Relaxed structures: Fm-3m BaSe(100) on P-3m1 BaMg2Bi2(10-11)

4 cells of BaSe(100) on 2 of BaMg2Bi2(10-11), with [011] along [1-210]; the film is strained by +4.0% and −0.9% in the plane and −0.3% along its normal. The learned potential PET-MAD placed the film on the substrate, for up to three pairs of terminations. DFT then relaxed up to 6 Å on each side of the interface, with the rest of the substrate held and the rest of the film rigid, and the same atoms of each slab alone.

The interface (36 Ba, 24 Bi, 24 Mg and 24 Se atoms), relaxed in r2SCAN+rVV10:
108
Lattice="4.8605 0 0 0 18.5203 0 0 0 53.76" pbc="T T F"
Mg 2.426 4.896 7.245
Mg 4.857 14.156 7.245
Bi 4.859 6.357 7.535
Bi 2.428 15.617 7.535
Ba 2.429 8.946 7.821
Ba 4.859 18.207 7.821
Bi 2.429 2.222 8.065
Bi 4.859 11.483 8.065
Mg 4.859 3.629 8.966
Mg 2.429 12.89 8.966
Mg 0.001 6.782 10.47
Mg 2.432 16.042 10.47
Bi 2.43 8.273 11.323
Bi 4.86 17.533 11.323
Ba 2.43 1.607 11.606
Ba 0 10.867 11.606
Bi 0 4.191 11.863
Bi 2.43 13.451 11.863
Mg 2.43 5.658 12.689
Mg 0 14.918 12.689
Mg 2.43 8.728 14.272
Mg 0 17.988 14.272
Bi 2.43 0.936 15.099
Bi 0 10.196 15.099
Ba 0 3.52 15.355
Ba 2.43 12.78 15.355
Bi 2.43 6.104 15.612
Bi 0 15.364 15.612
Mg 0 7.572 16.438
Mg 2.43 16.832 16.438
Mg 2.43 1.382 18.022
Mg 0 10.642 18.022
Bi 0 2.849 18.848
Bi 2.43 12.109 18.848
Ba 2.43 5.433 19.105
Ba 0 14.693 19.105
Bi 0 8.017 19.361
Bi 2.43 17.277 19.361
Mg 0 0.225 20.187
Mg 2.43 9.485 20.187
Mg 0 3.295 21.771
Mg 2.43 12.555 21.771
Bi 2.43 4.763 22.597
Bi 0 14.023 22.597
Ba 0.032 7.343 22.881
Ba 2.398 16.603 22.882
Bi 4.784 0.657 23.136
Bi 2.505 9.917 23.136
Mg 2.33 2.135 23.911
Mg 0.099 11.395 23.911
Mg 2.393 5.274 25.481
Mg 0.04 14.534 25.482
Bi 0.073 6.699 26.459
Bi 2.359 15.96 26.46
Ba 4.581 0.041 26.681
Ba 2.709 9.299 26.682
Bi 2.093 2.613 26.803
Bi 0.337 11.873 26.803
Mg 4.457 4.075 27.605
Mg 2.832 13.334 27.605
Ba 1.189 6.694 29.999
Ba 1.224 15.95 29.997
Se 3.431 9.026 30.09
Se 3.85 18.287 30.09
Ba 1.488 2.02 30.231
Se 3.883 4.324 30.198
Ba 0.933 11.28 30.232
Se 3.398 13.583 30.199
Ba 3.689 4.38 33.422
Se 1.204 6.684 33.371
Ba 3.586 8.978 33.386
Ba 3.588 13.641 33.423
Se 1.213 15.944 33.37
Ba 3.693 18.237 33.385
Se 1.272 2.052 33.458
Se 1.145 11.312 33.458
Ba 1.209 2.05 36.7
Se 3.639 4.364 36.7
Ba 1.209 6.679 36.7
Se 3.639 8.995 36.7
Ba 1.209 11.31 36.7
Se 3.639 13.625 36.7
Ba 1.209 15.94 36.7
Se 3.639 18.255 36.7
Se 1.209 2.05 39.993
Ba 3.639 4.364 39.993
Se 1.209 6.679 39.993
Ba 3.639 8.995 39.993
Se 1.209 11.31 39.993
Ba 3.639 13.625 39.993
Se 1.209 15.94 39.993
Ba 3.639 18.255 39.993
Ba 1.213 2.055 43.298
Se 3.639 4.37 43.291
Ba 1.213 6.685 43.298
Se 3.639 9 43.291
Ba 1.213 11.315 43.298
Se 3.639 13.63 43.291
Ba 1.213 15.945 43.298
Se 3.639 18.261 43.291
Se 1.209 2.054 46.529
Ba 3.64 4.368 46.504
Se 1.209 6.684 46.529
Ba 3.64 8.998 46.504
Se 1.209 11.314 46.529
Ba 3.64 13.628 46.504
Se 1.209 15.944 46.529
Ba 3.64 18.258 46.504

The strained slab of Fm-3m BaSe(100) alone (24 Ba and 24 Se atoms), relaxed in r2SCAN+rVV10:
48
Lattice="4.8605 0 0 0 18.5203 0 0 0 30.24" pbc="T T F"
Se 3.635 4.361 6.933
Se 3.635 8.993 6.934
Se 3.639 13.622 6.934
Se 3.643 18.252 6.933
Ba 1.214 2.045 6.961
Ba 1.204 6.674 6.961
Ba 1.208 11.304 6.962
Ba 1.212 15.935 6.961
Se 1.208 2.047 10.178
Ba 3.639 4.361 10.171
Se 1.207 6.677 10.177
Ba 3.642 8.992 10.171
Se 1.207 11.308 10.178
Ba 3.639 13.62 10.17
Se 1.209 15.936 10.178
Ba 3.643 18.25 10.17
Ba 1.208 2.041 13.477
Se 3.639 4.356 13.477
Ba 1.208 6.671 13.477
Se 3.639 8.986 13.477
Ba 1.208 11.301 13.477
Se 3.639 13.616 13.477
Ba 1.208 15.931 13.477
Se 3.639 18.246 13.477
Se 1.208 2.041 16.771
Ba 3.639 4.356 16.771
Se 1.208 6.671 16.771
Ba 3.639 8.986 16.771
Se 1.208 11.301 16.771
Ba 3.639 13.616 16.771
Se 1.208 15.931 16.771
Ba 3.639 18.246 16.771
Ba 1.212 2.046 20.075
Se 3.638 4.362 20.069
Ba 1.212 6.677 20.075
Se 3.638 8.992 20.069
Ba 1.212 11.307 20.075
Se 3.638 13.622 20.069
Ba 1.212 15.937 20.075
Se 3.638 18.252 20.069
Se 1.209 2.046 23.307
Ba 3.64 4.359 23.282
Se 1.209 6.676 23.307
Ba 3.64 8.989 23.282
Se 1.209 11.306 23.307
Ba 3.64 13.62 23.282
Se 1.209 15.936 23.307
Ba 3.64 18.25 23.282
